Relaxed point defects in SnGe4Si5 (I-4)

Each is one defect in a periodic cell, named by the atoms that it adds and removes. Nearby atoms may have rearranged, and its site needn't be the most stable one. Unless it was free, the lattice is the bulk crystal's, which may come from another functional.

One interstitial Sn atom (Ge20Si25Sn6, charge -2), loosely relaxed in r2SCAN:
51
Lattice="0 8.8956 -5.6342 8.8956 0 -5.6342 -4.4478 -4.4478 -8.4512" pbc="T T T"
Si 3.477 1.79 -16.954
Ge 5.317 2.557 -15.623
Ge 1.847 1.009 -15.357
Si 0.015 4.345 -15.42
Sn 4.38 4.456 -14.111
Si 2.724 -0.698 -13.969
Si 0.849 2.721 -13.995
Ge 0.986 -1.758 -12.842
Ge -1.019 1.876 -12.758
Si 4.467 0.057 -12.623
Ge -2.612 5.385 -12.556
Ge 6.289 5.368 -12.584
Ge 2.565 3.464 -12.517
Si 1.511 -3.564 -11.313
Si 5.24 -1.744 -11.288
Si 1.669 5.29 -11.267
Si 5.293 7.147 -11.317
Sn -0.084 -0.008 -11.245
Si 3.578 1.716 -11.229
Si -1.779 3.566 -11.247
Si 7.139 3.567 -11.25
Ge 3.389 -2.606 -10.071
Ge 3.504 6.213 -10.011
Ge 5.416 2.513 -9.929
Si -0.041 4.425 -9.869
Ge 6.982 -1 -9.836
Ge 6.912 7.993 -9.77
Ge -1.97 -0.965 -9.708
Ge 1.858 0.93 -9.739
Si -0.95 -2.82 -8.508
Si 2.717 -0.924 -8.492
Si 6.203 0.821 -8.455
Si 0.868 2.734 -8.482
Si -0.919 6.129 -8.494
Si -2.791 0.914 -8.445
Sn 4.424 4.376 -8.402
Si 2.857 7.763 -8.358
Ge 0.928 -1.992 -7.257
Ge -1.011 1.949 -7.232
Si 4.47 -0.075 -7.137
Ge 0.934 6.888 -7.123
Ge 7.762 2.007 -6.972
Ge 2.525 3.412 -6.873
Sn -0.108 -0.062 -5.911
Si 3.703 1.641 -5.762
Sn 8.849 -0.008 -5.672
Si 1.674 5.222 -5.556
Si -0.11 4.511 -4.2
Ge 3.293 1.126 -3.509
Sn 0.733 0.539 -3.407
Si 0.598 2.954 -2.658

One interstitial Sn atom (Ge20Si25Sn6, charge -4), loosely relaxed in r2SCAN:
51
Lattice="0 8.8956 -5.6342 8.8956 0 -5.6342 -4.4478 -4.4478 -8.4512" pbc="T T T"
Sn 4.439 4.412 -19.672
Si 3.483 1.604 -17.116
Ge 5.289 2.422 -15.828
Si 0.061 4.425 -15.488
Ge 1.929 0.899 -15.429
Si 0.914 2.673 -14.161
Si 2.756 -0.917 -14.088
Sn 6.122 3.927 -13.859
Sn 3.999 5.453 -13.316
Ge -0.94 1.86 -12.887
Ge 0.948 -1.892 -12.795
Si 4.49 -0.048 -12.728
Ge 2.501 3.438 -12.573
Ge -2.517 5.348 -12.535
Ge 7.239 5.839 -11.742
Si 3.605 1.682 -11.379
Si 5.224 7.133 -11.399
Si 5.357 -1.737 -11.302
Sn -0.015 0.011 -11.284
Si 7.215 3.424 -11.314
Si -1.723 3.458 -11.284
Si 1.725 -3.522 -11.224
Si 1.655 5.2 -11.179
Ge 3.469 -2.458 -10.036
Ge 5.414 2.5 -10.027
Ge 3.469 6.318 -9.97
Ge 1.891 1.011 -9.796
Si -0.105 4.412 -9.818
Ge -1.84 -1.061 -9.717
Ge 7.001 -1 -9.702
Ge 6.892 7.979 -9.742
Si -2.751 0.826 -8.558
Si 2.7 -0.797 -8.466
Si 0.853 2.722 -8.486
Sn 4.452 4.402 -8.49
Si -0.817 -2.815 -8.432
Si 6.153 0.867 -8.431
Si -0.964 6.08 -8.437
Si 2.812 8 -8.396
Ge -0.932 1.725 -7.199
Ge 7.977 1.842 -7.161
Ge 0.955 7.014 -7.205
Ge 1.043 -2.005 -7.14
Si 4.408 0.043 -7.05
Ge 2.536 3.488 -6.958
Si 3.556 1.732 -5.664
Sn 0.056 -0.133 -5.62
Si 1.666 5.295 -5.641
Si 0.004 4.308 -4.255
Ge 1.933 0.883 -4.093
Si 0.933 2.669 -2.831

One interstitial Sn atom (Ge20Si25Sn6, charge -1, atomic moments summing to 0.4 μB), loosely relaxed in r2SCAN:
51
Lattice="0 8.8956 -5.6342 8.8956 0 -5.6342 -4.4478 -4.4478 -8.4512" pbc="T T T"
Si 3.504 1.754 -16.934
Ge 5.324 2.567 -15.62
Si -0.012 4.393 -15.477
Ge 1.849 0.996 -15.365
Sn 4.388 4.457 -14.093
Si 2.741 -0.736 -14.014
Si 0.853 2.743 -14.047
Ge 1 -1.819 -12.864
Ge -0.988 1.875 -12.775
Si 4.45 0.049 -12.636
Ge -2.589 5.368 -12.573
Ge 6.306 5.36 -12.564
Ge 2.549 3.464 -12.527
Si 1.601 -3.564 -11.29
Si 5.225 -1.768 -11.328
Sn -0.035 -0.011 -11.257
Si -1.768 3.548 -11.254
Si 1.67 5.291 -11.259
Si 5.301 7.141 -11.306
Sn 8.859 8.862 -11.288
Si 3.573 1.718 -11.242
Si 7.156 3.564 -11.222
Ge 3.414 -2.587 -10.037
Ge 3.479 6.267 -10.008
Ge 5.394 2.538 -9.933
Si -0.046 4.421 -9.873
Ge 6.914 -1.021 -9.831
Ge 6.938 7.959 -9.758
Ge -1.925 -0.903 -9.67
Ge 1.874 0.941 -9.736
Si -0.934 -2.793 -8.509
Si 2.718 -0.909 -8.474
Si 6.175 0.836 -8.453
Si 0.863 2.735 -8.481
Si -0.93 6.125 -8.498
Si -2.797 0.95 -8.419
Sn 4.415 4.41 -8.409
Si 2.78 7.834 -8.377
Ge 0.942 -2.007 -7.253
Ge -1.009 1.964 -7.212
Si 4.458 -0.069 -7.095
Ge 0.922 6.863 -7.109
Ge 7.831 1.963 -7.025
Ge 2.528 3.426 -6.893
Sn -0.167 -0.103 -5.938
Si 3.644 1.654 -5.731
Si 1.696 5.215 -5.552
Si -0.063 4.469 -4.183
Sn 0.598 0.385 -3.426
Ge 3.129 1.361 -3.414
Si 0.753 2.87 -2.696

One interstitial Ge atom (Ge21Si25Sn5, charge +2), relaxed in r2SCAN:
51
Lattice="0 8.8956 -5.6342 8.8956 0 -5.6342 -4.4478 -4.4478 -8.4512" pbc="T T T"
Si 3.565 1.693 -16.931
Ge 5.397 2.536 -15.636
Ge 1.916 0.923 -15.368
Si 0.085 4.47 -15.443
Si 2.741 -0.896 -14.053
Si 0.886 2.687 -14.114
Sn 4.45 4.422 -14.114
Sn 4.437 -4.42 -14.046
Ge 0.967 -1.911 -12.783
Ge -0.922 1.868 -12.782
Si 4.46 -0.031 -12.673
Ge 2.6 3.391 -12.607
Ge -2.534 5.38 -12.547
Ge 6.253 5.386 -12.501
Si 5.333 -1.742 -11.295
Sn 0.018 -0.021 -11.265
Si 3.593 1.669 -11.28
Si -1.716 3.541 -11.266
Si 1.776 5.227 -11.313
Si 5.34 7.224 -11.286
Si 1.744 -3.573 -11.248
Si 7.166 3.586 -11.228
Ge 3.514 -2.564 -9.969
Ge 5.414 2.517 -9.981
Ge 3.59 6.26 -9.952
Si 0.006 4.39 -9.864
Ge 0.903 7.12 -9.828
Ge -1.867 -0.959 -9.737
Ge 6.985 -0.947 -9.736
Ge 1.904 0.925 -9.748
Ge 7.01 7.927 -9.723
Si -0.878 -2.735 -8.458
Si -2.765 0.859 -8.464
Si 0.921 2.716 -8.483
Si 2.758 -0.881 -8.438
Si 6.175 0.885 -8.409
Sn 4.486 4.366 -8.402
Si -0.936 6.101 -8.395
Si 2.806 8.007 -8.36
Ge -1.034 2.035 -7.278
Ge 0.971 -1.885 -7.179
Ge 7.953 1.891 -7.147
Si 4.451 0.005 -7.045
Ge 0.954 6.979 -7.028
Ge 2.559 3.466 -6.902
Sn -0.078 0.176 -5.766
Si 3.592 1.702 -5.655
Si 1.745 5.269 -5.566
Si 0.006 4.427 -4.212
Ge 1.917 0.967 -4.092
Si 0.884 2.724 -2.807

One interstitial Ge atom (Ge21Si25Sn5, charge -2), loosely relaxed in r2SCAN:
51
Lattice="0 8.8956 -5.6342 8.8956 0 -5.6342 -4.4478 -4.4478 -8.4512" pbc="T T T"
Si 3.521 1.709 -16.915
Ge 5.349 2.548 -15.597
Si -0.112 4.467 -15.595
Ge 1.85 0.97 -15.361
Si 2.765 -0.816 -14.091
Si 0.823 2.767 -14.135
Sn 4.396 4.453 -14.088
Ge 1.025 -1.894 -12.889
Ge -0.951 1.85 -12.777
Si 4.42 0.016 -12.656
Ge 2.515 3.456 -12.568
Ge -2.595 5.34 -12.586
Ge 6.327 5.371 -12.588
Si 1.65 -3.591 -11.3
Si 5.245 -1.778 -11.332
Sn -0.059 -0.091 -11.271
Si 3.539 1.705 -11.273
Si -1.748 3.527 -11.257
Si 1.675 5.295 -11.283
Si 5.313 7.146 -11.315
Si 7.164 3.58 -11.225
Ge 3.433 -2.596 -10.031
Ge 5.386 2.523 -9.964
Ge 3.476 6.275 -10.024
Si -0.034 4.425 -9.886
Ge 6.955 -1.016 -9.846
Ge 1.855 0.917 -9.757
Ge 6.979 7.92 -9.752
Ge -1.969 -0.877 -9.63
Si -0.948 -2.747 -8.505
Si 2.728 -0.92 -8.475
Si 6.173 0.817 -8.483
Si 0.865 2.731 -8.498
Sn 4.44 4.423 -8.457
Si -0.884 6.145 -8.507
Si -2.779 0.947 -8.361
Si 2.651 7.838 -8.437
Ge 0.935 -1.967 -7.243
Ge -0.967 1.958 -7.167
Si 4.469 -0.063 -7.102
Ge 7.928 1.874 -7.145
Ge 0.972 6.766 -7.071
Ge 2.547 3.452 -6.94
Sn -0.036 -0.045 -5.798
Si 3.631 1.685 -5.771
Sn -0.009 8.793 -5.687
Si 1.705 5.168 -5.495
Si -0.054 4.413 -4.146
Ge 2.893 1.613 -3.526
Ge 0.681 0.161 -3.365
Si 0.886 2.74 -2.807

One interstitial Ge atom (Ge21Si25Sn5, charge -4), loosely relaxed in r2SCAN:
51
Lattice="0 8.8956 -5.6342 8.8956 0 -5.6342 -4.4478 -4.4478 -8.4512" pbc="T T T"
Si 3.55 1.672 -16.879
Ge 5.361 2.553 -15.557
Si -0.126 4.412 -15.563
Ge 1.878 0.973 -15.288
Si 0.826 2.78 -14.075
Sn 4.379 4.469 -14.066
Si 2.72 -0.813 -13.931
Ge 0.866 -1.96 -12.921
Ge -0.944 1.843 -12.724
Si 4.455 0.032 -12.611
Ge -2.588 5.369 -12.572
Ge 2.518 3.466 -12.515
Ge 6.3 5.341 -12.52
Si 1.613 -3.608 -11.279
Si 5.343 -1.727 -11.27
Si 1.66 5.334 -11.271
Si 5.299 7.152 -11.274
Sn 8.848 8.846 -11.275
Sn 0.004 -0.083 -11.222
Si 3.575 1.725 -11.223
Si -1.758 3.549 -11.242
Si 7.162 3.543 -11.184
Ge 3.463 -2.604 -10.091
Ge 3.418 6.369 -9.97
Ge 5.383 2.56 -9.876
Si -0.067 4.491 -9.884
Ge -2.008 -0.914 -9.692
Ge 1.882 0.959 -9.689
Ge 6.977 7.898 -9.71
Si -0.956 -2.763 -8.521
Si 2.756 -0.965 -8.509
Si 0.839 2.815 -8.511
Si -0.964 6.158 -8.452
Si 2.52 8.025 -8.482
Si 6.14 0.843 -8.385
Sn 4.431 4.507 -8.408
Si -2.75 0.922 -8.34
Ge 0.932 -1.987 -7.285
Ge -0.953 1.968 -7.169
Si 4.439 -0.087 -7.086
Ge 0.929 6.844 -7.071
Ge 7.874 1.954 -7.047
Ge 2.525 3.503 -6.94
Sn 0.736 0.31 -6.102
Si 3.147 1.455 -5.893
Si 1.692 5.222 -5.485
Ge -1.842 -0.914 -4.157
Si -0.022 4.348 -4.123
Ge 0.408 0.171 -3.593
Ge 2.951 1.526 -3.527
Si 0.833 2.565 -2.837

One interstitial Ge atom (Ge21Si25Sn5, charge -1, atomic moments summing to 0.4 μB), loosely relaxed in r2SCAN:
51
Lattice="0 8.8956 -5.6342 8.8956 0 -5.6342 -4.4478 -4.4478 -8.4512" pbc="T T T"
Si 3.538 1.692 -16.924
Ge 5.352 2.547 -15.609
Si -0.075 4.447 -15.551
Ge 1.857 0.97 -15.373
Si 2.755 -0.803 -14.072
Si 0.84 2.753 -14.117
Sn 4.394 4.444 -14.094
Ge 1.017 -1.888 -12.876
Ge -0.958 1.853 -12.789
Si 4.438 0.016 -12.663
Ge 2.525 3.458 -12.56
Ge -2.586 5.349 -12.587
Ge 6.313 5.359 -12.577
Si 1.653 -3.596 -11.292
Si 5.242 -1.779 -11.333
Sn -0.027 -0.058 -11.272
Si 3.556 1.706 -11.279
Si -1.75 3.528 -11.264
Si 1.677 5.292 -11.274
Si 5.31 7.142 -11.311
Si 7.165 3.563 -11.233
Ge 3.433 -2.595 -10.029
Ge 5.385 2.535 -9.964
Ge 3.462 6.305 -10.017
Si -0.038 4.42 -9.886
Ge 6.938 -1.02 -9.841
Ge 1.876 0.927 -9.756
Ge 6.977 7.909 -9.751
Ge -1.94 -0.897 -9.669
Si -0.931 -2.752 -8.498
Si 2.724 -0.917 -8.476
Si 6.167 0.824 -8.48
Si 0.864 2.724 -8.5
Sn 4.429 4.437 -8.454
Si -0.918 6.129 -8.505
Si -2.769 0.932 -8.39
Si 2.667 7.886 -8.42
Ge 0.942 -1.965 -7.229
Ge -0.968 1.94 -7.179
Si 4.466 -0.069 -7.106
Ge 7.892 1.891 -7.115
Ge 0.93 6.818 -7.095
Ge 2.546 3.444 -6.946
Sn -0.064 -0.056 -5.799
Si 3.641 1.679 -5.775
Sn -0.024 8.821 -5.666
Si 1.71 5.191 -5.543
Si -0.03 4.395 -4.18
Ge 2.931 1.506 -3.512
Ge 0.622 0.227 -3.358
Si 0.861 2.724 -2.784

One interstitial Ge atom (Ge21Si25Sn5, charge -3, atomic moments summing to 0.4 μB), loosely relaxed in r2SCAN:
51
Lattice="0 8.8956 -5.6342 8.8956 0 -5.6342 -4.4478 -4.4478 -8.4512" pbc="T T T"
Si 3.549 1.685 -16.889
Ge 5.36 2.56 -15.571
Si -0.09 4.429 -15.537
Ge 1.874 0.965 -15.315
Si 0.834 2.764 -14.088
Sn 4.371 4.469 -14.079
Si 2.716 -0.817 -13.961
Ge 0.855 -1.951 -12.935
Ge -0.958 1.86 -12.747
Si 4.452 0.023 -12.631
Ge -2.587 5.383 -12.568
Ge 2.516 3.466 -12.525
Ge 6.289 5.336 -12.524
Si 1.624 -3.593 -11.286
Si 5.342 -1.717 -11.274
Si -1.76 3.556 -11.25
Si 1.657 5.321 -11.267
Si 5.297 7.15 -11.275
Sn 8.846 8.863 -11.258
Sn 0.023 -0.053 -11.245
Si 3.565 1.715 -11.241
Si 7.159 3.533 -11.2
Ge 3.468 -2.591 -10.09
Ge 3.423 6.353 -9.969
Ge 5.372 2.554 -9.9
Si -0.068 4.478 -9.881
Ge -1.959 -0.901 -9.698
Ge 1.885 0.957 -9.689
Ge 6.968 7.904 -9.717
Si -0.946 -2.758 -8.509
Si 2.748 -0.963 -8.505
Si 0.832 2.798 -8.506
Si -0.985 6.147 -8.465
Si 6.128 0.838 -8.404
Si -2.757 0.925 -8.359
Sn 4.419 4.483 -8.411
Si 2.569 7.977 -8.42
Ge 0.939 -1.984 -7.265
Ge -0.948 1.931 -7.158
Si 4.433 -0.088 -7.083
Ge 7.854 1.936 -7.05
Ge 0.879 6.863 -7.074
Ge 2.517 3.49 -6.934
Sn 0.742 0.298 -6.06
Si 3.169 1.456 -5.862
Si 1.688 5.236 -5.516
Ge -1.828 -0.903 -4.182
Si -0.025 4.366 -4.146
Ge 0.426 0.2 -3.528
Ge 2.949 1.469 -3.466
Si 0.827 2.629 -2.783

One interstitial Si atom (Ge20Si26Sn5, charge -2), loosely relaxed in r2SCAN:
51
Lattice="0 8.8956 -5.6342 8.8956 0 -5.6342 -4.4478 -4.4478 -8.4512" pbc="T T T"
Sn 4.49 4.498 -19.604
Si 3.45 1.629 -16.921
Ge 5.345 2.428 -15.727
Si 0.002 4.442 -15.432
Ge 1.825 0.92 -15.325
Si 0.894 2.737 -14.051
Sn 4.697 4.395 -14.144
Si 2.715 -0.882 -14.022
Ge 0.926 -1.921 -12.767
Ge -1 1.854 -12.823
Si 4.464 -0.016 -12.662
Ge 2.708 3.52 -12.65
Ge -2.48 5.434 -12.462
Ge 6.231 5.556 -12.317
Sn -0.006 -0.011 -11.264
Si 3.588 1.698 -11.3
Si 1.923 5.399 -11.347
Si 1.716 -3.559 -11.174
Si 5.345 -1.685 -11.232
Si -1.69 3.535 -11.239
Si 7.136 3.627 -11.226
Si 5.254 7.323 -11.129
Si 0.577 3.745 -10.582
Ge 5.374 2.59 -9.951
Ge 3.566 -2.62 -9.92
Ge 3.47 6.441 -9.86
Ge -1.872 -0.986 -9.715
Ge 6.986 -0.846 -9.684
Ge 1.984 0.792 -9.743
Ge 7.014 7.975 -9.661
Si -1.159 4.242 -8.977
Si 0.956 2.606 -8.582
Si -2.783 0.841 -8.479
Si -0.834 -2.736 -8.416
Si 2.809 -0.966 -8.402
Si 6.13 0.948 -8.379
Sn 4.384 4.468 -8.42
Si 2.673 8.083 -8.342
Si -1.053 6.376 -8.239
Ge -1.061 2.132 -7.36
Ge 0.972 -1.831 -7.111
Ge 7.947 1.901 -7.102
Ge 0.916 7.049 -7.076
Si 4.426 0.042 -6.998
Ge 2.478 3.47 -6.956
Sn -0.104 0.114 -5.7
Si 3.507 1.73 -5.631
Si 1.652 5.272 -5.641
Si -0.033 4.424 -4.211
Ge 1.817 0.945 -4.093
Si 0.871 2.739 -2.805

One interstitial Si atom (Ge20Si26Sn5, charge -4), loosely relaxed in r2SCAN:
51
Lattice="0 8.8956 -5.6342 8.8956 0 -5.6342 -4.4478 -4.4478 -8.4512" pbc="T T T"
Si 3.553 1.662 -16.879
Ge 5.361 2.548 -15.554
Si -0.151 4.413 -15.576
Ge 1.873 0.976 -15.289
Si 0.815 2.786 -14.084
Sn 4.365 4.465 -14.071
Si 2.726 -0.809 -13.936
Ge 0.878 -1.96 -12.92
Ge -0.946 1.841 -12.726
Si 4.463 0.028 -12.604
Ge -2.587 5.376 -12.562
Ge 2.508 3.461 -12.517
Ge 6.285 5.339 -12.523
Si 1.61 -3.61 -11.274
Si 1.653 5.329 -11.273
Si 5.292 7.154 -11.273
Sn 8.842 8.854 -11.255
Si 5.378 -1.708 -11.247
Sn -0.005 -0.09 -11.221
Si 3.571 1.722 -11.223
Si -1.76 3.548 -11.24
Si 7.156 3.54 -11.195
Ge 3.475 -2.596 -10.099
Ge 3.4 6.383 -9.972
Ge 5.376 2.567 -9.878
Si -0.069 4.487 -9.878
Ge -2.029 -0.935 -9.709
Ge 1.878 0.951 -9.689
Ge 6.971 7.892 -9.706
Si -0.959 -2.763 -8.519
Si 2.753 -0.97 -8.507
Si 0.835 2.806 -8.508
Si 2.462 8.035 -8.494
Si 6.148 0.853 -8.385
Sn 4.422 4.521 -8.413
Si -0.965 6.155 -8.441
Si -2.748 0.909 -8.344
Ge 0.924 -1.98 -7.276
Ge -0.95 1.947 -7.16
Si 4.446 -0.087 -7.097
Ge 0.909 6.849 -7.056
Ge 7.873 1.95 -7.041
Ge 2.524 3.507 -6.944
Sn 0.774 0.322 -6.085
Si 3.203 1.481 -5.889
Si 1.688 5.22 -5.486
Ge -1.759 -0.874 -4.144
Si -0.025 4.331 -4.129
Si 0.447 0.194 -3.616
Ge 2.958 1.516 -3.527
Si 0.814 2.513 -2.864

One interstitial Si atom (Ge20Si26Sn5, charge +1, atomic moments summing to 0.4 μB), relaxed in r2SCAN:
51
Lattice="0 8.8956 -5.6342 8.8956 0 -5.6342 -4.4478 -4.4478 -8.4512" pbc="T T T"
Si 3.56 1.728 -16.908
Ge 5.425 2.539 -15.638
Si 0.005 4.451 -15.505
Ge 1.889 0.958 -15.378
Si 2.707 -0.882 -14.09
Si 0.904 2.752 -14.13
Sn 4.442 4.402 -14.11
Ge 0.943 -1.907 -12.811
Ge -0.883 1.921 -12.791
Si 4.425 -0.016 -12.704
Ge 2.554 3.478 -12.562
Ge -2.558 5.409 -12.579
Ge 6.299 5.41 -12.568
Si 1.707 -3.572 -11.265
Si 5.297 -1.722 -11.321
Sn -0.023 -0.035 -11.286
Si 3.534 1.675 -11.323
Si -1.72 3.578 -11.286
Si 1.711 5.32 -11.281
Si 5.314 7.203 -11.282
Si 7.147 3.559 -11.184
Ge 3.502 -2.596 -9.993
Ge 5.308 2.543 -9.972
Ge 3.468 6.361 -9.999
Si -0.005 4.448 -9.911
Ge 6.929 -0.887 -9.778
Ge 1.911 0.835 -9.778
Ge -1.896 -0.976 -9.747
Ge 6.992 7.939 -9.739
Si 0.886 2.668 -8.582
Si -0.902 6.208 -8.567
Si -0.877 -2.745 -8.487
Si -2.767 0.848 -8.47
Sn 4.444 4.494 -8.482
Si 2.743 8.038 -8.455
Si 2.753 -0.94 -8.441
Si 6.11 0.907 -8.435
Ge 0.95 -1.907 -7.179
Ge -0.978 1.838 -7.177
Ge 7.906 1.896 -7.181
Ge 0.955 7.054 -7.165
Si 4.432 -0.016 -7.058
Si 0.001 4.425 -7.066
Ge 2.587 3.462 -6.944
Si 3.562 1.672 -5.651
Sn 0.003 -0.026 -5.632
Sn 8.861 0.027 -5.63
Si 1.731 5.334 -5.556
Si -0.011 4.451 -4.171
Ge 1.869 0.96 -4.103
Si 0.859 2.724 -2.817

One interstitial Si atom (Ge20Si26Sn5, charge -1, atomic moments summing to 0.4 μB), loosely relaxed in r2SCAN:
51
Lattice="0 8.8956 -5.6342 8.8956 0 -5.6342 -4.4478 -4.4478 -8.4512" pbc="T T T"
Sn 4.477 4.493 -19.606
Si 3.466 1.646 -16.927
Ge 5.349 2.429 -15.705
Si -0.004 4.446 -15.442
Ge 1.845 0.921 -15.34
Si 0.896 2.732 -14.08
Sn 4.657 4.382 -14.128
Si 2.711 -0.882 -14.025
Ge 0.93 -1.916 -12.765
Ge -0.976 1.848 -12.834
Si 4.446 -0.006 -12.662
Ge 2.674 3.533 -12.641
Ge -2.489 5.423 -12.462
Ge 6.223 5.559 -12.342
Sn -0.007 -0.014 -11.259
Si 3.58 1.719 -11.299
Si 1.9 5.419 -11.339
Si 1.714 -3.559 -11.176
Si 5.33 -1.692 -11.247
Si -1.695 3.503 -11.243
Si 7.131 3.639 -11.224
Si 5.253 7.323 -11.138
Si 0.586 3.736 -10.551
Ge 5.377 2.59 -9.953
Ge 3.562 -2.626 -9.926
Ge 3.472 6.436 -9.868
Ge 1.979 0.798 -9.751
Ge -1.881 -0.985 -9.716
Ge 6.966 -0.854 -9.705
Ge 7.007 7.976 -9.665
Si -1.137 4.218 -8.969
Si 0.973 2.601 -8.552
Si -2.779 0.838 -8.463
Si -0.849 -2.735 -8.421
Si 2.808 -0.962 -8.407
Si 6.135 0.945 -8.382
Sn 4.398 4.473 -8.427
Si 2.672 8.076 -8.353
Si -1.038 6.379 -8.251
Ge -1.047 2.074 -7.298
Ge 0.961 -1.821 -7.13
Ge 7.947 1.901 -7.102
Ge 0.921 7.056 -7.076
Si 4.426 0.045 -7.002
Ge 2.502 3.489 -6.949
Sn -0.075 0.102 -5.669
Si 3.518 1.739 -5.634
Si 1.661 5.291 -5.634
Si -0.031 4.43 -4.215
Ge 1.837 0.963 -4.094
Si 0.865 2.741 -2.807

One interstitial Si atom (Ge20Si26Sn5, charge -3, atomic moments summing to 0.4 μB), loosely relaxed in r2SCAN:
51
Lattice="0 8.8956 -5.6342 8.8956 0 -5.6342 -4.4478 -4.4478 -8.4512" pbc="T T T"
Si 3.55 1.672 -16.891
Ge 5.358 2.555 -15.571
Si -0.116 4.436 -15.555
Ge 1.868 0.969 -15.316
Si 0.816 2.768 -14.1
Sn 4.361 4.466 -14.085
Si 2.719 -0.808 -13.959
Ge 0.868 -1.95 -12.935
Ge -0.962 1.855 -12.745
Si 4.46 0.019 -12.622
Ge -2.589 5.392 -12.556
Ge 2.502 3.464 -12.534
Ge 6.275 5.338 -12.53
Si 1.625 -3.596 -11.283
Si 1.651 5.315 -11.269
Si 5.29 7.152 -11.274
Si 5.379 -1.694 -11.246
Sn 0.015 -0.059 -11.242
Si 3.56 1.716 -11.245
Si 7.152 3.533 -11.214
Si -1.763 3.556 -11.249
Sn 8.843 8.871 -11.25
Ge 3.481 -2.582 -10.096
Ge 3.408 6.364 -9.97
Ge 5.366 2.561 -9.905
Si -0.071 4.476 -9.876
Ge -1.979 -0.926 -9.718
Ge 1.883 0.953 -9.691
Ge 6.967 7.899 -9.716
Si -0.951 -2.757 -8.505
Si 2.745 -0.967 -8.505
Si 0.827 2.791 -8.503
Si -0.981 6.149 -8.454
Si 6.136 0.849 -8.405
Si -2.759 0.909 -8.368
Sn 4.414 4.494 -8.416
Si 2.505 7.981 -8.43
Ge 0.933 -1.978 -7.256
Ge -0.95 1.913 -7.153
Si 4.441 -0.091 -7.097
Ge 0.863 6.858 -7.052
Ge 7.841 1.937 -7.039
Ge 2.517 3.491 -6.941
Sn 0.776 0.312 -6.039
Si 3.223 1.478 -5.86
Si 1.684 5.223 -5.51
Ge -1.74 -0.858 -4.166
Si -0.032 4.343 -4.148
Si 0.482 0.223 -3.543
Ge 2.965 1.465 -3.464
Si 0.798 2.569 -2.803

One interstitial Si atom (Ge40Si51Sn10, charge +2), relaxed in r2SCAN:
101
Lattice="-8.8956 -8.8956 -5.6342 -13.3435 4.4478 -2.8171 8.8956 0 -11.2683" pbc="T T T"
Ge -11.455 -3.494 -18.191
Si -5.303 -7.189 -16.937
Si -10.626 -5.328 -16.888
Si -7.164 -3.563 -16.884
Ge -3.487 -6.356 -15.621
Ge -5.395 -2.552 -15.617
Si -8.899 -4.452 -15.515
Ge -10.828 -0.889 -15.418
Ge -7.005 0.957 -15.379
Si -2.731 -8.021 -14.066
Si -7.985 -6.229 -14.144
Si 0.859 -6.162 -14.119
Sn -13.386 -4.47 -14.112
Sn -4.403 -4.432 -14.116
Si -9.802 -2.677 -14.13
Si -0.874 -2.737 -14.103
Si -6.13 -0.862 -14.085
Si -2.73 0.881 -14.064
Ge -0.962 -6.996 -12.802
Ge 0.948 -1.891 -12.795
Ge -7.927 -1.813 -12.782
Ge -0.957 1.897 -12.795
Si -4.44 0.002 -12.673
Si 4.45 -0.021 -12.679
Ge -6.253 -5.426 -12.555
Si -8.887 -4.469 -12.649
Ge -11.536 -3.476 -12.555
Ge -6.339 3.493 -12.556
Ge -15.247 -5.406 -12.54
Ge -2.543 -3.501 -12.55
Si -5.3 -7.221 -11.255
Si -12.489 -1.683 -11.254
Si -3.547 -1.706 -11.301
Si 5.333 -1.717 -11.282
Sn -0.014 -0.001 -11.28
Si -5.329 1.711 -11.289
Si -10.679 -5.358 -11.202
Si -1.713 -5.33 -11.243
Si -16.076 -3.572 -11.236
Si -7.112 -3.534 -11.197
Si 1.699 -3.546 -11.23
Sn -8.91 0.038 -11.224
Ge -3.482 -6.346 -9.967
Ge -14.311 -2.558 -9.962
Ge 3.499 -2.558 -9.989
Ge -3.5 2.545 -9.986
Ge -12.469 -6.373 -9.91
Si -17.791 -4.452 -9.854
Si -0.011 -4.445 -9.856
Ge -5.321 -2.526 -9.914
Si -8.897 -4.454 -9.823
Ge 1.936 0.87 -9.784
Ge -6.993 -7.956 -9.726
Ge -10.798 -0.95 -9.723
Ge -1.881 -0.966 -9.743
Ge -6.988 0.959 -9.725
Si -8.009 -6.184 -8.453
Si -18.667 -2.743 -8.461
Si -9.784 -2.723 -8.451
Si -0.882 -2.738 -8.456
Si -2.768 0.855 -8.452
Si -8.02 2.727 -8.455
Sn -4.432 -4.47 -8.422
Sn -13.361 -4.431 -8.42
Si -15.052 -0.879 -8.413
Si -6.169 -0.863 -8.405
Si 2.753 -0.908 -8.41
Si -11.63 0.879 -8.414
Ge -9.853 -7.008 -7.153
Ge -16.842 -1.898 -7.158
Ge -7.942 -1.904 -7.153
Ge 0.958 -1.914 -7.165
Ge -0.974 1.798 -7.156
Ge -9.852 1.888 -7.152
Si -13.342 -0.004 -7.032
Si -4.456 -0.005 -7.02
Si 4.462 -0.017 -7.04
Ge -15.253 -5.419 -6.913
Ge -6.34 -5.408 -6.909
Ge -11.456 -3.497 -6.911
Ge -2.55 -3.499 -6.904
Si -10.609 -5.325 -5.615
Si -7.179 -3.574 -5.609
Si -12.457 -1.705 -5.645
Si -3.574 -1.717 -5.644
Sn -8.903 -0.008 -5.631
Sn 0.026 -0.047 -5.6
Si -14.214 1.71 -5.645
Si -5.353 1.703 -5.645
Si -10.603 3.561 -5.601
Ge -5.409 -2.554 -4.344
Ge -12.389 2.549 -4.342
Si -8.902 -4.446 -4.232
Ge -10.787 -0.956 -4.094
Ge -1.899 -0.967 -4.098
Ge -7.02 0.94 -4.094
Sn -4.436 -4.441 -2.826
Si -6.163 -0.881 -2.794
Si -2.72 0.858 -2.78
Si -8.024 2.733 -2.834
Sn -13.341 4.441 -2.817
